Relaxed structures: P42/mnm CoGa3(100) on Im-3m Fe(100)

1 cell of CoGa3(100) on 5 of Fe(100), with [001] along [02-1]; the film is strained by +3.6% and +0.5% in the plane and −1.2% along its normal. The learned potential PET-MAD placed the film on the substrate, for up to three pairs of terminations. DFT then relaxed up to 6 Å on each side of the interface, with the rest of the substrate held and the rest of the film rigid, and the same atoms of each slab alone.

The interface (8 Co, 45 Fe and 24 Ga atoms), relaxed in r2SCAN+rVV10:
77
Lattice="2.855 5.7099 0 -5.7099 2.855 0 0 0 38.4" pbc="T T F"
Fe 0 0 7.199
Fe -2.855 2.855 7.199
Fe 0 2.855 7.199
Fe -2.855 5.71 7.199
Fe 0 5.71 7.199
Fe -1.427 1.427 8.627
Fe -4.282 4.282 8.627
Fe -1.428 4.282 8.627
Fe 1.427 4.282 8.627
Fe -1.427 7.137 8.627
Fe 0 0 10.054
Fe -2.855 2.855 10.054
Fe 0 2.855 10.054
Fe -2.855 5.71 10.054
Fe 0 5.71 10.054
Fe -1.427 1.427 11.482
Fe -4.282 4.282 11.482
Fe -1.428 4.282 11.482
Fe 1.427 4.282 11.482
Fe -1.427 7.137 11.482
Fe 0 0 12.909
Fe -2.855 2.855 12.909
Fe 0 2.855 12.909
Fe -2.855 5.71 12.909
Fe 0 5.71 12.909
Fe -1.428 1.423 14.332
Fe -4.285 4.282 14.332
Fe -1.43 4.283 14.327
Fe 1.429 4.284 14.333
Fe -1.431 7.137 14.333
Fe -2.86 2.849 15.764
Fe 0.001 2.85 15.763
Fe -2.862 5.711 15.773
Fe 0.001 5.71 15.771
Fe 2.849 5.712 15.786
Fe -1.427 1.426 17.208
Fe -4.273 4.274 17.206
Fe -1.436 4.284 17.176
Fe 1.426 4.288 17.215
Fe -1.448 7.135 17.194
Fe 0.038 2.86 18.54
Fe -2.878 2.887 18.57
Fe -0.076 5.731 18.59
Fe -2.841 5.715 18.677
Fe -2.845 8.516 18.707
Ga -1.423 1.604 20.02
Co -1.41 4.23 19.983
Ga 1.191 4.217 20.17
Ga -4.209 4.263 20.229
Ga -1.28 7.142 20.342
Co 2.65 5.66 21.302
Ga -2.409 5.389 21.881
Ga -0.692 3.341 22.105
Ga 0.671 6.576 22.348
Ga -4.767 4.039 22.972
Co -1.433 7.303 23.119
Ga 1.812 4.287 23.159
Ga -2.422 2.68 24.252
Co 0.082 3.079 24.317
Ga -0.976 5.321 24.294
Ga -3.673 4.967 25.244
Ga -2.246 7.823 25.245
Co -1.72 3.99 26.149
Ga -0.619 1.699 26.151
Ga 0.776 4.467 26.159
Ga -3.531 3.057 27.368
Co 2.582 5.407 27.357
Ga -2.06 5.997 27.365
Ga -0.764 3.51 28.205
Ga 0.645 6.375 28.306
Co -1.305 7.348 29.165
Ga 0.416 0.961 29.392
Ga 1.986 4.096 29.403
Co -0.003 3.13 30.263
Ga -2.364 2.658 30.397
Ga -1.055 5.294 30.392
Ga -3.774 5.006 31.212

The strained slab of P42/mnm CoGa3(100) alone (8 Co and 24 Ga atoms), relaxed in r2SCAN+rVV10:
32
Lattice="2.855 5.7099 0 -5.7099 2.855 0 0 0 25.6" pbc="T T F"
Ga -0.905 1.908 7.08
Ga 0.612 4.703 7.248
Ga -2.301 6.446 7.208
Co -1.596 4.141 7.447
Ga -3.754 3.162 7.837
Co 2.482 5.6 8.311
Ga 0.467 6.607 9.265
Ga -0.657 3.289 9.364
Ga -2.505 5.168 9.406
Ga -4.972 4.005 10.169
Ga 1.776 4.335 10.294
Co -1.491 7.341 10.305
Ga -2.445 2.688 11.425
Co 0.06 3.097 11.542
Ga -0.941 5.398 11.54
Ga -3.699 4.985 12.443
Ga -2.272 7.841 12.445
Co -1.746 4.008 13.348
Ga -0.645 1.718 13.351
Ga 0.75 4.486 13.359
Ga -3.558 3.076 14.568
Co 2.556 5.425 14.556
Ga -2.086 6.015 14.565
Ga -0.79 3.528 15.405
Ga 0.619 6.393 15.506
Co -1.331 7.367 16.364
Ga 0.39 0.979 16.592
Ga 1.96 4.114 16.603
Co -0.029 3.148 17.463
Ga -2.39 2.677 17.596
Ga -1.081 5.312 17.592
Ga -3.8 5.024 18.412

The strained slab of P42/mnm CoGa3(100) alone (8 Co and 24 Ga atoms), relaxed in r2SCAN+rVV10:
32
Lattice="2.855 5.7099 0 -5.7099 2.855 0 0 0 25.6" pbc="T T F"
Ga -0.64 3.649 6.972
Ga 0.122 6.213 7.158
Ga -5.22 3.825 8.197
Ga 1.916 4.146 8.194
Co -1.482 7.392 8.376
Ga -2.338 2.584 9.158
Co 0.072 3.024 9.328
Ga -1.122 5.29 9.365
Ga -3.717 4.892 10.347
Ga -2.235 7.76 10.44
Ga -0.704 1.695 11.222
Co -1.742 3.93 11.244
Ga 0.695 4.378 11.251
Co 2.466 5.394 12.45
Ga -3.594 3.075 12.498
Ga -2.168 5.924 12.493
Ga -0.905 3.509 13.389
Ga 0.521 6.363 13.387
Ga 0.298 1.063 14.308
Ga 1.776 3.995 14.3
Co -1.423 7.335 14.293
Ga -2.448 2.536 15.517
Co -0.042 3.076 15.498
Ga -1.051 5.322 15.52
Ga -2.386 7.813 16.327
Ga -3.834 4.974 16.423
Co -1.84 3.971 17.322
Ga -0.825 1.765 17.719
Ga 0.536 4.49 17.715
Co -3.024 8.138 18.388
Ga -3.657 3.073 18.491
Ga -2.211 5.963 18.496

The interface (8 Co, 45 Fe and 24 Ga atoms), relaxed in r2SCAN+rVV10:
77
Lattice="2.855 5.7099 0 -5.7099 2.855 0 0 0 38.4" pbc="T T F"
Fe 0 0 7.068
Fe -2.855 2.855 7.068
Fe 0 2.855 7.068
Fe -2.855 5.71 7.068
Fe 0 5.71 7.068
Fe -1.427 1.427 8.496
Fe -4.282 4.282 8.496
Fe -1.428 4.282 8.496
Fe 1.427 4.282 8.496
Fe -1.427 7.137 8.496
Fe 0 0 9.923
Fe -2.855 2.855 9.923
Fe 0 2.855 9.923
Fe -2.855 5.71 9.923
Fe 0 5.71 9.923
Fe -1.427 1.427 11.351
Fe -4.282 4.282 11.351
Fe -1.428 4.282 11.351
Fe 1.427 4.282 11.351
Fe -1.427 7.137 11.351
Fe 0 0 12.778
Fe -2.855 2.855 12.778
Fe 0 2.855 12.778
Fe -2.855 5.71 12.778
Fe 0 5.71 12.778
Fe -1.43 1.431 14.199
Fe -4.282 4.282 14.201
Fe -1.429 4.284 14.198
Fe 1.427 4.288 14.195
Fe -1.425 7.144 14.203
Fe -5.701 2.862 15.638
Fe -2.86 2.866 15.647
Fe 0.003 2.855 15.63
Fe -2.846 5.714 15.633
Fe -0.013 5.715 15.63
Fe -1.452 1.416 17.031
Fe 1.424 4.295 17.024
Fe -4.276 4.29 17.078
Fe -1.414 4.278 17.055
Fe -1.419 7.17 17.087
Fe -0.071 2.832 18.432
Fe -2.81 5.729 18.39
Fe -0.099 0.073 18.498
Fe 0.028 5.717 18.518
Fe -2.767 2.796 18.604
Co 1.438 4.229 19.759
Ga -4.264 4.484 19.874
Ga -1.617 7.07 20.013
Ga -1.216 4.263 20.149
Ga -1.437 1.107 20.498
Co -3.005 2.855 21.128
Ga -3.652 6.539 21.924
Ga -4.989 3.728 22.186
Ga -2.056 4.151 22.813
Ga -0.807 7.002 22.811
Co -1.291 1.798 22.959
Ga 0.538 2.842 24.035
Ga 1.896 5.484 24.052
Co -2.667 6.114 24.073
Ga -2.157 2.288 25.02
Ga -0.73 5.141 25.018
Ga -3.429 4.742 25.933
Ga -2.01 7.508 25.941
Co 1.227 4.164 25.956
Co -3.041 2.73 27.136
Ga -0.59 3.22 27.163
Ga 0.897 6.181 27.157
Ga -3.563 6.558 28.007
Ga -4.99 3.702 28.095
Co -1.228 1.818 28.991
Ga -2.367 4.04 29.114
Ga -0.836 7.108 29.105
Co -2.759 6.154 30.049
Ga 0.625 2.83 30.223
Ga 1.912 5.431 30.22
Ga -0.856 5.22 31.094
Ga -2.047 2.212 31.354

The strained slab of P42/mnm CoGa3(100) alone (8 Co and 24 Ga atoms), relaxed in r2SCAN+rVV10:
32
Lattice="2.855 5.7099 0 -5.7099 2.855 0 0 0 25.6" pbc="T T F"
Ga -3.506 4.81 7.087
Ga -2.091 7.638 7.085
Co 1.392 4.129 7.168
Ga -0.737 3.295 7.862
Ga 0.78 6.331 7.861
Co -3.124 2.818 8.218
Ga -5.102 3.804 9.184
Ga -3.743 6.7 9.276
Co -1.327 1.917 10.04
Ga -2.355 4.149 10.049
Ga -0.872 7.112 10.048
Ga 0.502 2.804 11.288
Ga 1.929 5.639 11.299
Co -2.679 6.163 11.256
Ga -2.158 2.336 12.187
Ga -0.73 5.189 12.185
Co 1.226 4.212 13.122
Ga -3.429 4.791 13.099
Ga -2.011 7.556 13.107
Co -3.041 2.778 14.302
Ga -0.59 3.269 14.329
Ga 0.896 6.229 14.323
Ga -3.563 6.606 15.173
Ga -4.991 3.75 15.262
Co -1.229 1.867 16.157
Ga -2.368 4.088 16.28
Ga -0.837 7.156 16.271
Co -2.76 6.202 17.215
Ga 0.624 2.878 17.389
Ga 1.911 5.479 17.386
Ga -0.857 5.268 18.26
Ga -2.048 2.26 18.52
